Relaxed crystal structures

Mn6SiB (Pmc21), relaxed in r2SCAN:
{"group": "Pmc2_1", "cell": {"a": 7.204, "b": 4.573, "c": 6.01}, "sites": [["Mn", "2a", 0, 0.6254, 0.035], ["Mn", "2b", 0.5, 0.8528, 0.9755], ["Mn", "4c", 0.1796, 0.1105, 0.1824], ["Mn", "4c", 0.2883, 0.3763, 0.8118], ["B", "2a", 0, 0.1749, 0.8944], ["Si", "2b", 0.5, 0.3267, 0.1074]]}

Mn5Si2B (I4/mcm), relaxed in r2SCAN:
{"group": "I4/mcm", "cell": {"a": 8.956, "c": 4.585}, "sites": [["Mn", "4b", 0, 0.5, 0.25], ["Mn", "16k", 0.0743, 0.2045, 0], ["B", "4a", 0, 0, 0.25], ["Si", "8h", 0.165, 0.665, 0]]}

Mn4SiB2 (C2/m), relaxed in r2SCAN:
{"group": "C2/m", "cell": {"a": 5.87, "b": 5.795, "c": 8.357, "beta": 100.17}, "sites": [["Mn", "8j", 0.9096, 0.2495, 0.1393], ["Mn", "4i", 0.2078, 0, 0.3263], ["Mn", "4h", 0, 0.2487, 0.5], ["Si", "4i", 0.704, 0, 0.3196], ["B", "4i", 0.6394, 0, 0.0557], ["B", "4i", 0.1395, 0, 0.06]]}

Mn6SiB2 (P-6), relaxed in r2SCAN:
{"group": "P-6", "cell": {"a": 6.133, "c": 2.879}, "sites": [["Mn", "3j", 0.2424, -0.001, 0], ["Mn", "3k", 0.6123, 0.0366, 0.5], ["Si", "1c", "1/3", "2/3", 0], ["B", "1e", "2/3", "1/3", 0], ["B", "1b", 0, 0, 0.5]]}

Gd5Si3B (P63/mcm), relaxed in r2SCAN:
{"group": "P6_3/mcm", "cell": {"a": 8.654, "c": 6.418}, "sites": [["Gd", "4d", "1/3", "2/3", 0], ["Gd", "6g", 0.2414, 0, 0.25], ["Si", "6g", 0.6031, 0, 0.25], ["B", "2b", 0, 0, 0]]}
